Relaxed structures from a DFT study of these cases:
- tetrakis(ethylmethylamido)hafnium adsorbed on a full inhibitor layer of acetylacetone (enol) (bound by Hacac + OH* → C5H7O2* + H2O; 3.3 per nm²) on amorphous HfO2 with 6.7 OH per nm²
- the reaction Hf(NEtMe)4 → HfC12H32N4(H)* (in which the surface's O-H bond parts, with what it took from the surface in brackets; Hf(NEtMe)4 = tetrakis(ethylmethylamido)hafnium) at a full inhibitor layer of acetylacetone (enol) (bound by Hacac + OH* → C5H7O2* + H2O; 3.3 per nm²) on amorphous HfO2 with 6.7 OH per nm²
- the reaction O-H* + Hf(NEtMe)4 → O-Hf(NEtMe)3* + HNEtMe (Hf(NEtMe)4 = tetrakis(ethylmethylamido)hafnium) at a full inhibitor layer of acetylacetone (enol) (bound by Hacac + OH* → C5H7O2* + H2O; 3.3 per nm²) on amorphous HfO2 with 6.7 OH per nm²
- the reaction [C5H7O2]* + Hf(NEtMe)4 → NEtMe* + [C5H7O2]Hf(NEtMe)3* (Hf(NEtMe)4 = tetrakis(ethylmethylamido)hafnium) at a full inhibitor layer of acetylacetone (enol) (bound by Hacac + OH* → C5H7O2* + H2O; 3.3 per nm²) on amorphous HfO2 with 6.7 OH per nm²
- tetrakis(ethylmethylamido)hafnium adsorbed on a full inhibitor layer of acetylacetone (enol) (bound by Hacac + OH* → C5H7O2* + H2O; 3.3 per nm²), less one molecule per cell, on amorphous HfO2 with 6.7 OH per nm²
- the reaction Hf(NEtMe)4 → HfC12H32N4(H)* (in which the surface's O-H bond parts, with what it took from the surface in brackets; Hf(NEtMe)4 = tetrakis(ethylmethylamido)hafnium) at a full inhibitor layer of acetylacetone (enol) (bound by Hacac + OH* → C5H7O2* + H2O; 3.3 per nm²), less one molecule per cell, on amorphous HfO2 with 6.7 OH per nm²
- the reaction O-H* + Hf(NEtMe)4 → O-Hf(NEtMe)3* + HNEtMe (Hf(NEtMe)4 = tetrakis(ethylmethylamido)hafnium) at a full inhibitor layer of acetylacetone (enol) (bound by Hacac + OH* → C5H7O2* + H2O; 3.3 per nm²), less one molecule per cell, on amorphous HfO2 with 6.7 OH per nm²
- the reaction [C5H7O2]* + Hf(NEtMe)4 → NEtMe* + [C5H7O2]Hf(NEtMe)3* (Hf(NEtMe)4 = tetrakis(ethylmethylamido)hafnium) at a full inhibitor layer of acetylacetone (enol) (bound by Hacac + OH* → C5H7O2* + H2O; 3.3 per nm²), less one molecule per cell, on amorphous HfO2 with 6.7 OH per nm²

They can include metastable forms and reference structures, such as a clean host or a free molecule. Learned potentials proposed many of the starting structures, and made any amorphous part.

A slab (C27H64Hf29N4O66), relaxed in r2SCAN+rVV10 with the first 49 atoms held:
190
Lattice="11.0452 0 0 -0.3012 10.8186 0 0 0 35" pbc="T T F"
H 3.936 6.808 6
O 4.147 7.473 6.655
H 0.503 1.544 7.021
H 2.618 3.776 7.005
O 1.034 0.885 7.479
O 1.971 3.436 7.627
H 6.892 8.544 7.691
O 1.544 9.102 7.87
O 9.528 8.735 8.066
Hf 3.057 7.979 8.209
H 4.377 10.627 8.22
O 2.018 6.307 8.3
O 4.565 9.685 8.311
O 6.901 8.257 8.61
Hf -0.088 9.996 8.559
O 10.165 4.413 8.75
Hf 2.333 1.742 8.914
O 4.261 1.958 8.916
Hf 1.026 4.792 8.981
H 6.879 6.044 8.958
O 9.872 0.572 9.287
O 6.962 5.309 9.578
O 7.571 2.533 9.751
Hf 8.725 8.243 9.782
O 1.72 0.124 9.932
Hf 5.617 9.168 10.042
O 1.548 3.061 10.13
Hf 8.717 4.309 10.109
O 3.958 7.954 10.117
Hf 5.618 2.347 10.356
O 9.403 6.454 10.389
O 10.53 9.066 10.431
O 5.564 0.263 10.567
Hf 8.797 1.012 10.78
O 7.66 9.826 10.836
O 0.983 5.385 10.872
O 5.046 4.194 10.951
O 6.887 7.56 10.973
O 9.74 2.813 11.216
Hf 6.206 5.764 11.69
O 1.466 8.172 11.661
Hf 0.733 10.249 11.7
Hf -0.152 6.857 11.828
Hf 0.517 3.438 11.92
O 7.726 4.499 11.956
O 4.279 2.079 12.061
O 6.846 1.814 12.203
Hf 3.387 7.977 12.179
O 5.192 9.052 12.168
O 9.975 0.177 12.26
O 1.013 1.495 12.355
O 4.186 6.155 12.382
O 10.285 5.046 12.595
O 2.798 10.2 12.605
Hf 5.134 0.314 12.681
Hf 7.369 8.686 12.742
Hf 4.055 3.936 12.821
O 9.421 8.114 12.773
O 2.066 4.097 13.156
O 6.813 6.87 13.473
O 6.668 10.458 13.488
Hf 7.424 3.198 13.587
O 5.796 4.371 13.6
O 0.445 9.921 13.723
O 0.396 6.862 13.911
Hf 10.761 1.084 13.981
O -0.041 3.158 14.177
O 8.848 1.786 14.277
O 2.996 8.111 14.269
O 3.844 2.772 14.622
Hf 10.249 5.14 14.578
O 4.414 0.17 14.658
Hf 10.126 8.624 14.708
Hf 2.238 10.118 14.737
O 8.282 4.768 14.773
O 7.946 8.752 14.808
H 5.064 6.248 15.002
Hf 7.873 0.186 15.119
O 1.527 1.23 15.09
O 6.526 1.923 15.052
Hf 1.918 3.328 15.065
O 3.222 5.256 15.3
Hf 7.503 6.69 15.423
Hf 1.854 6.836 15.378
O 9.601 10.541 15.393
O 9.555 6.867 15.616
O 0.776 4.974 15.831
O 5.475 6.336 15.88
O 0.97 8.652 15.852
Hf 4.831 1.677 16.039
O 6.227 10.795 16.641
H 6.477 3.911 16.754
O 3.173 0.097 16.861
O 3.03 3.133 16.941
O 5.55 3.648 16.861
H 6.098 9.896 16.969
Hf 4.158 5.128 17.059
O 7.669 5.38 17.215
O 7.411 8.04 17.186
H 0.549 0.567 17.267
O 2.662 6.693 17.325
H 0.592 9.72 17.591
H 2.709 2.958 17.835
C 2.507 0.242 17.963
C 0.756 10.727 17.978
H 2.47 7.249 18.082
O 5.113 1.486 18.242
C 8.113 8.001 18.244
H 9.125 9.855 18.172
C 8.207 5.564 18.347
O 5.118 6.447 18.512
H 9.143 3.678 18.618
C 8.557 6.823 18.849
C 8.45 9.33 18.857
H 7.557 9.953 18.941
H 0.635 0.027 18.975
O 3.456 4.413 19.043
C 3.091 0.704 19.141
C 4.411 1.184 19.235
H 7.506 3.778 19.242
C 8.447 4.329 19.156
H 5.011 8.917 19.271
H 1.887 8.579 19.414
H 0.159 8.27 19.619
C 4.8 6.845 19.671
H 9.097 6.884 19.785
H 8.94 9.236 19.827
H 2.498 0.65 20.045
H 9.68 0.737 20.015
H 1.33 6.997 19.992
C 1.146 8.072 20.04
H 8.842 4.543 20.147
C 5.281 8.211 20.063
H 6.371 8.205 20.127
H 8.171 1.635 20.211
C 3.429 4.893 20.22
H 5.922 0.697 20.639
C 5.052 1.358 20.585
C 4.033 6.097 20.578
C 9.12 1.387 20.689
H 5.421 2.381 20.687
H 9.681 2.315 20.806
H 1.581 4.171 20.978
H 4.864 8.543 21.012
H 2.918 3.05 21.147
C 2.645 4.102 21.227
H 4.379 1.119 21.408
H 1.146 9.691 21.445
H 7.006 6.114 21.451
C 1.261 8.601 21.464
H 3.888 6.479 21.579
H 0.152 6.048 21.696
H 0.546 1.442 21.818
H 2.284 8.4 21.832
H 8.072 8.275 21.851
H 7.864 10.71 21.911
C 8.889 0.706 22.033
H 2.794 4.451 22.246
H 8.525 5.844 22.318
C 7.525 6.276 22.398
N 0.291 8.058 22.399
N 10.093 0.157 22.633
C 0.416 6.628 22.592
H 8.42 1.436 22.719
C 7.617 7.766 22.717
C 0.111 1.134 22.78
H 6.6 8.184 22.805
H 1.447 6.352 22.866
H 6.979 5.735 23.172
H 10.807 2.05 23.287
H 0.926 0.722 23.386
H 10.804 6.294 23.4
Hf 10.083 9.172 23.552
N 8.395 8.092 23.902
H 1.609 8.094 24.851
C 7.842 7.563 25.128
H 7.86 6.465 25.164
H 9.792 0.868 25.256
H 6.795 7.876 25.269
N 0.026 9.388 25.329
C 1.267 8.723 25.674
H 8.527 10.309 25.808
H 2.066 9.447 25.899
H 8.419 7.921 25.982
C 9.639 0.173 26.084
C 10.615 10.235 26.416
H 1.152 8.087 26.565
H 0.658 0.14 26.687
H 9.301 0.747 26.947
H 10.45 9.622 27.318

A slab (C27H64Hf29N4O66), relaxed in r2SCAN+rVV10 with the first 49 atoms held:
190
Lattice="11.0452 0 0 -0.3012 10.8186 0 0 0 35" pbc="T T F"
H 3.936 6.808 6
O 4.147 7.473 6.655
H 0.503 1.544 7.021
H 2.618 3.776 7.005
O 1.034 0.885 7.479
O 1.971 3.436 7.627
H 6.892 8.544 7.691
O 1.544 9.102 7.869
O 9.528 8.735 8.066
Hf 3.057 7.979 8.209
H 4.377 10.627 8.22
O 2.018 6.307 8.3
O 4.565 9.685 8.311
O 6.901 8.257 8.61
Hf -0.088 9.996 8.559
O 10.165 4.413 8.75
Hf 2.333 1.742 8.914
O 4.261 1.958 8.916
Hf 1.026 4.792 8.981
H 6.879 6.044 8.958
O 9.872 0.572 9.287
O 6.962 5.309 9.578
O 7.571 2.533 9.751
Hf 8.725 8.243 9.782
O 1.72 0.124 9.932
Hf 5.617 9.168 10.042
O 1.548 3.061 10.13
Hf 8.717 4.309 10.109
O 3.958 7.954 10.117
Hf 5.618 2.347 10.356
O 9.403 6.454 10.389
O 10.53 9.066 10.431
O 5.564 0.263 10.567
Hf 8.797 1.012 10.78
O 7.66 9.826 10.836
O 0.983 5.385 10.872
O 5.046 4.194 10.951
O 6.887 7.56 10.973
O 9.74 2.813 11.216
Hf 6.206 5.764 11.69
O 1.466 8.172 11.661
Hf 0.733 10.249 11.7
Hf -0.152 6.857 11.828
Hf 0.517 3.438 11.92
O 7.726 4.499 11.956
O 4.279 2.079 12.061
O 6.846 1.814 12.203
Hf 3.387 7.977 12.179
O 5.192 9.052 12.168
O 9.976 0.179 12.261
O 1.014 1.495 12.36
O 4.188 6.155 12.386
O 10.285 5.044 12.592
O 2.797 10.2 12.606
Hf 5.136 0.313 12.68
Hf 7.372 8.688 12.738
Hf 4.051 3.935 12.823
O 9.424 8.118 12.771
O 2.062 4.098 13.163
O 6.821 6.868 13.463
O 6.669 10.458 13.487
Hf 7.425 3.195 13.586
O 5.794 4.362 13.602
O 0.447 9.924 13.724
O 0.395 6.863 13.907
Hf 10.765 1.086 13.987
O -0.041 3.158 14.183
O 8.849 1.783 14.277
O 2.994 8.113 14.269
O 3.828 2.773 14.631
Hf 10.247 5.138 14.575
O 4.415 0.174 14.655
Hf 10.127 8.626 14.709
Hf 2.24 10.119 14.736
O 8.283 4.767 14.767
O 7.947 8.754 14.801
H 5.051 6.304 14.947
Hf 7.878 0.179 15.121
O 1.527 1.23 15.108
O 6.53 1.913 15.054
Hf 1.911 3.335 15.082
O 3.214 5.27 15.296
Hf 7.507 6.692 15.412
Hf 1.842 6.837 15.376
O 9.605 10.54 15.396
O 9.56 6.865 15.613
O 0.767 4.982 15.835
O 5.456 6.39 15.827
O 0.971 8.657 15.85
Hf 4.83 1.687 16.031
H 6.447 3.934 16.676
O 6.248 10.774 16.652
O 5.52 3.669 16.789
O 3.202 0.099 16.873
O 3 3.207 16.976
Hf 4.179 5.183 17.04
H 6.126 9.864 16.951
O 7.555 5.36 17.167
O 7.479 8.028 17.178
H 0.578 0.289 17.324
O 2.602 6.668 17.346
H 0.766 9.513 17.78
H 2.695 3.006 17.868
C 2.577 0.187 18.003
H 2.512 7.301 18.059
C 0.856 10.561 18.076
O 5.139 1.533 18.213
C 8.083 7.916 18.29
C 7.888 5.49 18.383
O 5.097 6.638 18.394
H 9.327 9.622 18.36
H 10.457 3.279 18.71
H 7.934 3.374 18.696
C 8.335 6.698 18.926
C 8.494 9.207 18.938
H 7.684 9.937 18.877
H 5.25 9.078 19.047
H 0.652 4.466 19.105
O 3.708 4.451 19.097
H 0.441 10.73 19.07
C 3.174 0.672 19.166
C 4.479 1.198 19.225
C 7.696 4.285 19.247
H 1.005 2.743 19.264
C 0.225 3.508 19.411
H 0.239 6.49 19.389
H 6.629 4.23 19.494
H 9.588 1.304 19.609
C 4.814 7.052 19.558
H -0.06 8.169 19.79
H 8.73 6.705 19.932
H 1.588 7.519 19.909
C 5.272 8.433 19.927
H 8.813 9.077 19.972
H 2.618 0.574 20.089
C 0.524 7.288 20.079
H 8.271 4.345 20.169
C 3.676 4.996 20.245
H 6.305 8.385 20.283
C 4.123 6.293 20.508
H 5.988 0.652 20.605
C 5.162 1.368 20.554
H 5.601 2.365 20.613
C 9.42 1.453 20.677
H 4.656 8.86 20.719
H 8.482 1.997 20.797
N 10.841 3.535 20.798
H 2.528 3.358 21.012
H 9.308 0.467 21.136
H 0.448 1.591 21.24
C 10.577 2.204 21.328
H 4.494 1.198 21.397
C 3.147 4.174 21.382
H 0.11 9.695 21.404
H 3.978 6.7 21.5
N 0.318 6.902 21.465
H 6.989 6.42 21.627
H 3.985 3.753 21.947
H 8.4 7.412 21.993
H 2.577 4.797 22.074
Hf 10.597 5.116 22.069
H 6.987 4.075 22.213
H 1.898 8.095 22.159
H 10.385 2.283 22.408
C 7.778 6.599 22.379
C 0.838 7.895 22.394
C 0.074 9.218 22.386
N 8.609 5.414 22.503
H 10.07 9.056 22.646
H 8.46 3.345 22.866
C 7.839 4.247 22.893
H 0.502 9.917 23.109
H 1.44 2.979 23.28
H 0.819 7.474 23.405
H 6.565 7.991 23.502
C 7.113 7.061 23.675
H 7.438 4.321 23.913
N 0.342 4.632 23.895
H 6.398 6.326 24.049
C 1.198 3.501 24.211
H 3.049 4.625 24.363
H 7.857 7.241 24.455
H 0.647 2.778 24.839
H 10.159 6.063 24.813
C 2.497 3.869 24.926
H 3.135 2.988 25.034
C -0.114 5.337 25.08
H 0.691 5.885 25.588
H 10.491 4.644 25.815
H 2.307 4.264 25.924

A slab (C15H32Hf28O66), relaxed in r2SCAN+rVV10 with the first 49 atoms held:
141
Lattice="11.0452 0 0 -0.3012 10.8186 0 0 0 30" pbc="T T F"
H 3.936 6.808 6
O 4.147 7.473 6.655
H 0.503 1.544 7.021
H 2.618 3.776 7.005
O 1.034 0.885 7.479
O 1.971 3.436 7.627
H 6.892 8.544 7.691
O 1.544 9.102 7.87
O 9.528 8.735 8.066
Hf 3.057 7.979 8.209
H 4.377 10.627 8.22
O 2.018 6.307 8.3
O 4.565 9.685 8.312
O 6.901 8.257 8.61
Hf -0.088 9.996 8.559
O 10.165 4.413 8.75
Hf 2.333 1.742 8.914
O 4.261 1.958 8.916
Hf 1.026 4.792 8.981
H 6.879 6.044 8.958
O 9.872 0.572 9.287
O 6.962 5.309 9.578
O 7.571 2.533 9.751
Hf 8.725 8.243 9.782
O 1.72 0.124 9.932
Hf 5.617 9.168 10.042
O 1.548 3.061 10.13
Hf 8.717 4.309 10.109
O 3.958 7.954 10.117
Hf 5.618 2.347 10.356
O 9.403 6.454 10.389
O 10.53 9.066 10.431
O 5.564 0.263 10.567
Hf 8.797 1.012 10.78
O 7.66 9.826 10.836
O 0.983 5.385 10.872
O 5.046 4.194 10.951
O 6.887 7.56 10.973
O 9.74 2.813 11.216
Hf 6.206 5.764 11.69
O 1.466 8.172 11.661
Hf 0.733 10.249 11.7
Hf -0.152 6.857 11.828
Hf 0.517 3.438 11.92
O 7.726 4.499 11.956
O 4.279 2.079 12.061
O 6.846 1.814 12.203
Hf 3.387 7.977 12.179
O 5.192 9.052 12.168
O 9.978 0.18 12.258
O 1.014 1.497 12.361
O 4.185 6.155 12.38
O 10.288 5.043 12.597
O 2.797 10.203 12.608
Hf 5.133 0.315 12.682
Hf 7.366 8.683 12.747
Hf 4.056 3.938 12.821
O 9.417 8.115 12.773
O 2.066 4.099 13.158
O 6.807 6.869 13.479
O 6.666 10.457 13.494
Hf 7.424 3.198 13.587
O 5.798 4.371 13.599
O 0.441 9.924 13.721
O 0.396 6.862 13.906
Hf 10.762 1.083 13.984
O -0.037 3.157 14.188
O 8.847 1.78 14.273
O 3.004 8.112 14.261
O 3.847 2.77 14.615
Hf 10.258 5.14 14.58
O 4.411 0.17 14.665
Hf 10.123 8.622 14.708
Hf 2.233 10.118 14.739
O 8.29 4.768 14.761
O 7.941 8.747 14.819
Hf 7.872 0.187 15.124
O 1.531 1.222 15.101
O 6.528 1.928 15.057
Hf 1.923 3.324 15.063
H 5.049 6.311 15.05
O 3.222 5.253 15.302
Hf 7.504 6.675 15.427
Hf 1.864 6.847 15.368
O 9.599 10.54 15.396
O 9.557 6.863 15.613
O 0.788 4.982 15.842
O 0.964 8.651 15.834
O 5.48 6.353 15.922
Hf 4.831 1.675 16.041
O 6.221 10.809 16.648
H 6.473 3.931 16.785
O 3.169 0.062 16.885
O 3.048 3.102 16.929
O 5.543 3.666 16.867
H 6.072 9.916 16.983
Hf 4.133 5.117 17.065
O 7.709 5.333 17.206
O 7.433 7.997 17.213
H 0.514 0.134 17.25
O 2.785 6.838 17.257
H 2.666 2.925 17.799
H 0.775 9.434 17.855
C 2.501 0.202 17.983
H 2.648 7.421 18.006
C 0.803 10.506 18.057
O 5.079 1.516 18.236
C 8.168 7.95 18.248
H 9.167 9.81 18.2
C 8.298 5.509 18.313
H 9.363 3.688 18.558
O 5.169 6.251 18.634
C 8.657 6.767 18.812
O 3.088 4.592 18.936
C 8.494 9.274 18.878
H 7.594 9.885 18.963
H 0.354 10.734 19.022
C 3.02 0.822 19.123
H 7.703 3.642 19.134
C 8.601 4.263 19.094
C 4.31 1.371 19.217
H 5.52 8.76 19.426
C 4.712 6.823 19.667
H 9.228 6.823 19.728
H 8.978 9.173 19.849
H 2.404 0.816 20.011
C 2.813 5.298 19.96
H 8.955 4.474 20.102
H 0.743 4.902 20.154
C 5.496 7.984 20.196
C 3.531 6.435 20.328
H 6.53 7.674 20.362
C 4.829 1.845 20.547
H 4.978 2.927 20.493
H 5.806 1.394 20.729
C 1.643 4.832 20.773
H 1.776 3.777 21.023
H 5.073 8.394 21.111
H 3.23 6.978 21.212
H 4.157 1.611 21.371
H 1.505 5.413 21.682

A slab (C15H32Hf28O66), relaxed in r2SCAN+rVV10 with the first 49 atoms held:
141
Lattice="11.0452 0 0 -0.3012 10.8186 0 0 0 30" pbc="T T F"
H 3.936 6.808 6
O 4.147 7.473 6.655
H 0.503 1.544 7.021
H 2.618 3.776 7.005
O 1.034 0.885 7.479
O 1.971 3.436 7.627
H 6.892 8.544 7.691
O 1.544 9.102 7.87
O 9.528 8.735 8.066
Hf 3.057 7.979 8.209
H 4.377 10.627 8.22
O 2.018 6.307 8.3
O 4.565 9.685 8.312
O 6.901 8.257 8.61
Hf -0.088 9.996 8.559
O 10.165 4.413 8.75
Hf 2.333 1.742 8.914
O 4.261 1.958 8.916
Hf 1.026 4.792 8.981
H 6.879 6.044 8.958
O 9.872 0.572 9.287
O 6.962 5.309 9.578
O 7.571 2.533 9.751
Hf 8.725 8.243 9.782
O 1.72 0.124 9.932
Hf 5.617 9.168 10.042
O 1.548 3.061 10.13
Hf 8.717 4.309 10.109
O 3.958 7.954 10.117
Hf 5.618 2.347 10.356
O 9.403 6.454 10.389
O 10.53 9.066 10.431
O 5.564 0.263 10.567
Hf 8.797 1.012 10.78
O 7.66 9.826 10.836
O 0.983 5.385 10.872
O 5.046 4.194 10.951
O 6.887 7.56 10.973
O 9.74 2.813 11.216
Hf 6.206 5.764 11.69
O 1.466 8.172 11.661
Hf 0.733 10.249 11.7
Hf -0.152 6.857 11.828
Hf 0.517 3.438 11.92
O 7.726 4.499 11.956
O 4.279 2.079 12.061
O 6.846 1.814 12.203
Hf 3.387 7.977 12.179
O 5.192 9.052 12.168
O 9.976 0.18 12.26
O 1.013 1.496 12.36
O 4.185 6.155 12.379
O 10.287 5.044 12.596
O 2.797 10.202 12.606
Hf 5.131 0.314 12.682
Hf 7.366 8.684 12.747
Hf 4.056 3.938 12.821
O 9.417 8.116 12.773
O 2.066 4.098 13.156
O 6.808 6.869 13.478
O 6.665 10.458 13.492
Hf 7.423 3.197 13.587
O 5.797 4.372 13.599
O 0.441 9.924 13.721
O 0.397 6.861 13.905
Hf 10.761 1.083 13.984
O -0.037 3.157 14.185
O 8.846 1.781 14.276
O 3.002 8.11 14.26
O 3.845 2.769 14.614
Hf 10.257 5.14 14.579
O 4.41 0.168 14.666
Hf 10.122 8.622 14.707
Hf 2.231 10.116 14.741
O 8.289 4.769 14.759
O 7.94 8.749 14.817
H 5.05 6.303 15.044
Hf 7.87 0.186 15.124
O 1.53 1.222 15.099
O 6.524 1.926 15.054
Hf 1.922 3.323 15.062
O 3.221 5.251 15.301
Hf 7.502 6.676 15.427
Hf 1.863 6.845 15.367
O 9.599 10.539 15.395
O 9.555 6.863 15.611
O 0.787 4.981 15.84
O 0.965 8.651 15.833
O 5.478 6.35 15.917
Hf 4.829 1.674 16.04
O 6.222 10.806 16.647
H 6.473 3.931 16.787
O 3.166 0.06 16.881
O 3.047 3.102 16.928
O 5.542 3.665 16.867
H 6.081 9.914 16.986
Hf 4.133 5.117 17.063
H 0.515 0.109 17.23
O 7.704 5.333 17.204
O 7.432 7.999 17.212
O 2.774 6.828 17.261
H 2.67 2.925 17.799
H 0.77 9.428 17.889
C 2.497 0.2 17.979
H 2.636 7.408 18.012
C 0.797 10.506 18.054
O 5.077 1.512 18.235
C 8.164 7.95 18.249
H 9.15 9.817 18.191
C 8.288 5.508 18.314
H 9.343 3.682 18.553
O 5.164 6.269 18.623
C 8.645 6.765 18.815
O 3.113 4.579 18.944
C 8.494 9.273 18.878
H 7.592 9.878 18.985
H 0.341 10.763 19.009
C 3.017 0.815 19.12
H 7.686 3.643 19.136
C 8.587 4.26 19.094
C 4.309 1.363 19.216
H 5.49 8.783 19.407
C 4.707 6.835 19.659
H 9.214 6.82 19.734
H 8.996 9.17 19.84
H 2.401 0.808 20.009
C 2.838 5.278 19.973
H 8.946 4.467 20.1
H 0.785 4.818 20.191
C 5.478 8.009 20.18
C 3.539 6.428 20.332
H 6.515 7.713 20.345
C 4.831 1.827 20.547
H 4.997 2.907 20.494
H 5.801 1.362 20.732
C 1.691 4.785 20.802
H 1.86 3.738 21.061
H 5.052 8.417 21.095
H 3.239 6.967 21.219
H 4.154 1.604 21.37
H 1.542 5.371 21.707

A slab (C15H32Hf28O66), relaxed in r2SCAN+rVV10 with the first 49 atoms held:
141
Lattice="11.0452 0 0 -0.3012 10.8186 0 0 0 30" pbc="T T F"
H 3.936 6.808 6
O 4.147 7.473 6.655
H 0.503 1.544 7.021
H 2.618 3.776 7.005
O 1.034 0.885 7.479
O 1.971 3.436 7.627
H 6.892 8.544 7.691
O 1.544 9.102 7.87
O 9.528 8.735 8.066
Hf 3.057 7.979 8.209
H 4.377 10.627 8.22
O 2.018 6.307 8.3
O 4.565 9.685 8.312
O 6.901 8.257 8.61
Hf -0.088 9.996 8.559
O 10.165 4.413 8.75
Hf 2.333 1.742 8.914
O 4.261 1.958 8.916
Hf 1.026 4.792 8.981
H 6.879 6.044 8.958
O 9.872 0.572 9.287
O 6.962 5.309 9.578
O 7.571 2.533 9.751
Hf 8.725 8.243 9.782
O 1.72 0.124 9.932
Hf 5.617 9.168 10.042
O 1.548 3.061 10.13
Hf 8.717 4.309 10.109
O 3.958 7.954 10.117
Hf 5.618 2.347 10.356
O 9.403 6.454 10.389
O 10.53 9.066 10.431
O 5.564 0.263 10.567
Hf 8.797 1.012 10.78
O 7.66 9.826 10.836
O 0.983 5.385 10.872
O 5.046 4.194 10.951
O 6.887 7.56 10.973
O 9.74 2.813 11.216
Hf 6.206 5.764 11.69
O 1.466 8.172 11.661
Hf 0.733 10.249 11.7
Hf -0.152 6.857 11.828
Hf 0.517 3.438 11.92
O 7.726 4.499 11.956
O 4.279 2.079 12.061
O 6.846 1.814 12.203
Hf 3.387 7.977 12.179
O 5.192 9.052 12.168
O 9.949 0.185 12.271
O 0.996 1.498 12.349
O 4.188 6.155 12.369
O 10.277 5.037 12.599
O 2.793 10.186 12.602
Hf 5.132 0.308 12.681
Hf 7.375 8.72 12.73
Hf 4.021 3.956 12.799
O 9.417 8.119 12.763
O 2.04 4.159 13.182
O 6.847 6.871 13.427
O 6.631 10.446 13.538
Hf 7.385 3.182 13.614
O 5.767 4.364 13.625
O 0.429 9.899 13.697
O 0.399 6.858 13.903
Hf 10.746 1.084 13.983
O -0.03 3.152 14.232
O 8.833 1.824 14.32
O 3.052 8.069 14.27
O 3.763 2.788 14.54
Hf 10.257 5.13 14.577
O 4.401 0.154 14.654
Hf 10.129 8.62 14.698
Hf 2.205 10.106 14.732
O 8.28 4.761 14.805
O 7.949 8.742 14.811
O 1.546 1.166 15.036
Hf 1.906 3.32 15.131
H 4.86 7.457 15.08
Hf 7.878 0.201 15.179
O 6.461 1.895 15.169
Hf 7.504 6.726 15.335
Hf 1.871 6.825 15.389
O 9.613 10.537 15.357
O 3.277 5.272 15.486
O 9.539 6.85 15.597
O 5.439 7.093 15.775
O 0.957 8.637 15.815
O 0.793 5.021 15.854
Hf 4.605 1.701 15.996
H 6.151 3.701 16.491
O 5.214 3.684 16.719
O 2.908 10.719 16.84
O 2.746 2.619 16.931
Hf 4.553 5.63 16.942
O 6.818 10.632 16.965
O 6.932 5.511 17.066
O 2.913 7.079 17.208
H 6.955 9.699 17.201
O 7.684 7.977 17.3
H 0.637 0.048 17.429
H 2.942 3.249 17.644
H 8.188 3.239 17.725
H 3.006 7.92 17.66
H 0.826 9.278 17.928
C 2.363 10.762 18.012
O 5.174 1.418 18.082
C 7.7 5.261 18.098
C 0.943 10.336 18.169
C 8.226 7.621 18.371
C 7.764 3.839 18.538
O 3.433 4.683 18.54
H 6.761 3.439 18.704
C 8.391 6.261 18.74
O 5.153 6.72 18.755
H 9.477 9.282 18.763
C 3.365 0.354 19.145
C 4.618 0.988 19.123
H 0.585 10.548 19.175
C 8.703 8.713 19.283
H 8.375 3.716 19.431
H 0.903 4.563 19.411
H 7.881 9.409 19.464
C 2.917 5.141 19.615
H 8.977 6.015 19.614
C 4.548 6.961 19.842
H 2.889 0.205 20.105
H 1.926 3.326 20.118
C 1.72 4.399 20.12
H 5.122 8.988 20.065
H 9.095 8.337 20.227
H 6.383 0.898 20.292
C 3.419 6.254 20.287
C 5.352 1.237 20.412
H 5.39 2.314 20.6
C 5.115 8.077 20.669
H 6.155 7.843 20.911
H 1.411 4.723 21.112
H 2.952 6.552 21.215
H 4.891 0.74 21.265
H 4.556 8.25 21.587
